Relaxed surfaces of KNb5Te8 (C2/m)

Miller indices refer to the conventional cell with roughly a = 20.1 Å, b = 3.7 Å, c = 10.1 Å, beta = 104.7°. A slab's termination, or an adsorbate's site, needn't be the most stable one. Unless it was free, the lattice is the bulk crystal's, which may come from another functional.

A (20-1) slab (4 K, 20 Nb and 32 Te atoms), relaxed in r2SCAN+rVV10 with the first 26 atoms held:
56
Lattice="7.4205 0 0 1.8551 12.1926 0 0 0 31.3741" pbc="T T F"
Nb 3.71 1.833 12.161
Nb 7.42 1.833 12.161
Te 1.855 7.062 12.209
Te 5.565 7.062 12.209
Te 3.71 4.254 13.361
Te 7.42 4.254 13.361
Nb 1.855 10.845 13.908
Nb 5.565 10.845 13.908
Te 1.855 0.87 14.298
Te 5.565 0.87 14.298
Te 3.71 8.953 14.569
Te 7.42 8.953 14.569
K 1.855 6.08 15.687
K 5.565 6.08 15.687
Te 3.71 3.207 16.805
Te 7.42 3.207 16.805
Te 1.855 11.289 17.076
Te 5.565 11.289 17.076
Nb 1.855 1.314 17.466
Nb 5.565 1.314 17.466
Te 3.71 7.905 18.013
Te 7.42 7.905 18.013
Te 1.855 5.097 19.165
Te 5.565 5.097 19.165
Nb 3.71 10.327 19.213
Nb 7.42 10.327 19.213
K 9.249 12.031 7.926
Te 7.419 9.126 8.749
Te 3.715 9.16 8.746
Te 3.71 5.169 9.199
Te 7.425 5.181 9.201
Nb 1.88 7.299 9.641
Nb 5.545 7.34 9.639
Te 1.857 1.846 10.066
Te 5.561 1.862 10.064
Te 5.56 11.286 11.218
Nb 1.839 4.237 11.32
Nb 5.58 4.252 11.337
Te 1.85 11.104 11.257
Nb 3.875 9.143 11.686
Nb 7.244 9.166 11.706
Nb 3.545 3.016 19.689
Nb 7.597 2.994 19.668
Nb 1.841 7.907 20.037
Te 5.57 1.055 20.117
Nb 5.581 7.923 20.054
Te 1.861 0.873 20.156
Te 1.86 10.298 21.31
Te 5.564 10.313 21.308
Nb 1.875 4.819 21.735
Nb 5.54 4.861 21.733
Te 3.711 6.99 22.175
Te 7.416 6.978 22.173
Te 3.705 2.999 22.628
Te 7.422 3.033 22.625
K 5.592 0.128 23.448

A (20-1) slab (2 K, 10 Nb and 16 Te atoms), relaxed in r2SCAN+rVV10 with the first 11 atoms held:
28
Lattice="3.7102 0 0 1.8551 12.1926 0 0 0 30.2565" pbc="T T F"
Nb 3.71 1.833 12.161
Te 1.855 7.062 12.209
Te 3.71 4.254 13.361
Nb 1.855 10.845 13.908
Te 1.855 0.87 14.298
Te 3.71 8.953 14.569
K 1.855 6.08 15.687
Te 3.71 3.207 16.805
Te 1.855 11.289 17.076
Nb 1.855 1.314 17.466
Te 3.71 7.905 18.013
K 1.855 12.023 8.054
Te 3.71 9.178 8.674
Te 3.71 5.222 9.231
Nb 1.855 7.389 9.636
Te 1.855 1.883 10.059
Nb 1.855 4.259 11.336
Te 1.855 11.204 11.261
Nb 3.71 9.102 11.624
Te 1.855 5.088 19.005
Nb 3.71 10.327 19.266
Nb 3.71 3.022 19.642
Te 1.855 0.959 20.149
Nb 1.855 7.926 20.052
Te 1.855 10.304 21.36
Nb 1.855 4.846 21.611
Te 3.71 6.964 22.13
Te 3.71 3.055 22.563
